Relaxed structures from a DFT study of anatase TiO2 with 2 In for Ti and 1 O vacancy in 8 formula units; lowest arrangement found, stress-free

They can include metastable forms, forms that only their symmetry keeps from distorting, and reference structures, such as a clean host or a free molecule. Many lattices were held, and may come from another functional. Learned potentials proposed many of the starting structures, and made any amorphous part.

A crystal, started in the anatase structure (2 In, 15 O and 6 Ti atoms), loosely relaxed in PBEsol with the lattice free:
23
Lattice="3.7531 3.5807 0.2208 3.6853 -3.5152 0.0117 -0.2991 -0.2547 -10.5188" pbc="T T T"
In 6.412 0.001 -10.093
O 2.883 -1.534 -9.609
O 2.582 1.453 -9.442
O 0.334 -0.311 -8.555
O 4.857 0.135 -8.354
In 4.438 -1.879 -8.09
Ti 3.981 1.577 -7.71
O 2.436 1.246 -6.775
O 4.864 1.812 -6.08
O 3.841 -1.822 -5.919
Ti 2.218 -1.923 -4.98
Ti 1.779 1.578 -5.008
O 6.001 -0.276 -4.424
O 2.284 -0.097 -4.371
O 4.54 -1.981 -3.24
O 4.978 1.551 -3.067
Ti 1.245 -0.203 -2.521
Ti 5.051 -0.211 -2.412
O 3.095 -0.343 -1.94
O 6.783 -0.543 -1.832
O 1.217 0.411 -0.719
O 4.874 0.515 -0.603
Ti 3.055 0.218 -0.087

A crystal, started in the anatase structure (2 In, 15 O and 6 Ti atoms), loosely relaxed in PBEsol with the lattice free:
23
Lattice="3.4156 3.5834 -0.2689 3.4519 -3.6173 -0.2212 0.5941 0.0627 -10.6412" pbc="T T T"
Ti 4.48 2.915 -10.652
O 4.453 1.091 -10.101
O 1.698 0.996 -9.845
O 3.309 -0.949 -8.909
O 3.336 3.012 -8.924
Ti 3.374 1.033 -8.509
Ti 3.46 -2.538 -7.917
O 4.929 1.189 -7.504
O 1.919 0.956 -7.211
O 6.72 -0.346 -6.558
O 3.683 -1.257 -6.293
Ti 5.386 -1.198 -5.675
In 1.794 -0.846 -5.695
O 2.295 0.896 -4.501
O 5.352 -0.211 -4.142
O 1.557 -1.275 -3.601
Ti 1.908 0.334 -2.697
Ti 5.387 0.855 -2.712
O 3.92 -2.368 -2.29
O 3.607 0.581 -2.11
O 5.846 -0.448 -1.205
O 1.855 -1.039 -1.093
In 3.901 -0.909 -0.359

A crystal, started in the anatase structure (2 In, 15 O and 6 Ti atoms), relaxed in PBEsol with the lattice free:
23
Lattice="3.6109 3.8125 0.5465 3.4557 -3.6532 -0.3852 -0.1973 -1.1818 -10.6531" pbc="T T T"
Ti 3.211 -1.095 -10.57
O 2.948 -2.98 -10.174
O 2.928 0.825 -9.856
O 0.384 -1.429 -8.885
O 3.786 -1.174 -8.764
In 3.509 -3.277 -8.076
Ti 3.569 0.565 -8.025
O 2.078 0.636 -7.028
O 5.059 0.286 -6.82
O 3.222 -2.011 -6.166
In 5.24 -1.69 -5.747
Ti 1.583 -2.355 -5.577
O 3.837 2.507 -5.54
O 4.885 -0.233 -4.245
O 1.933 0.761 -3.653
O 1.746 -1.998 -3.626
Ti 1.754 -0.458 -2.494
Ti 5.216 0.054 -2.414
O 3.562 -0.676 -1.841
O 3.438 3.195 -1.579
O 1.62 0.335 -0.672
O 5.14 0.687 -0.54
Ti 6.942 0.245 0.167

A crystal, started in the anatase structure (2 In, 15 O and 6 Ti atoms), relaxed in r2SCAN+rVV10 with the lattice free:
23
Lattice="3.4568 3.685 0.6833 3.3337 -3.5836 -0.2922 -0.5239 -1.1834 -10.8233" pbc="T T T"
Ti 5.834 -0.888 -10.185
O 2.158 -2.762 -10.026
O 2.333 0.762 -9.823
O 0.107 -1.264 -8.965
O 3.79 -1.118 -9.032
In 3.378 -3.082 -8.117
Ti 3.511 0.535 -8.058
O 2.027 0.555 -7.042
O 4.784 0.255 -6.723
O 3.064 -1.916 -6.318
Ti 1.466 -2.323 -5.592
In 4.974 -1.807 -5.574
O 3.608 2.468 -5.319
O 4.396 -0.3 -4.177
O 1.89 -2.076 -3.703
O 1.542 0.593 -3.57
Ti 1.448 -0.668 -2.439
Ti 4.899 -0.129 -2.369
O 3.04 2.536 -1.753
O 3.241 -0.667 -1.627
O 1.169 0.301 -0.666
O 4.89 0.778 -0.566
Ti 3.097 0.193 0.147

A crystal, started in the anatase structure (2 In, 15 O and 6 Ti atoms), relaxed in LDA with the lattice free:
23
Lattice="3.5494 3.7038 0.5919 3.4169 -3.5746 -0.3714 -0.2792 -1.2002 -10.6117" pbc="T T T"
O 2.708 -2.943 -10.06
O 2.728 0.771 -9.748
O 0.364 -1.399 -8.879
O 3.784 -1.182 -8.766
In 3.453 -3.228 -8.033
Ti 3.522 0.508 -7.957
O 2.041 0.567 -6.965
O 4.954 0.227 -6.727
O 3.163 -1.989 -6.166
In 5.143 -1.739 -5.661
Ti 1.534 -2.332 -5.561
O 3.741 2.423 -5.469
O 4.727 -0.297 -4.184
O 1.74 -1.992 -3.645
O 1.892 0.7 -3.565
Ti 1.693 -0.534 -2.43
Ti 5.103 -0.035 -2.374
O 3.48 -0.745 -1.743
O 3.334 3.026 -1.509
O 1.545 0.357 -0.669
O 5.019 0.756 -0.571
Ti 3.319 0.118 0.107
Ti 6.783 0.26 0.224
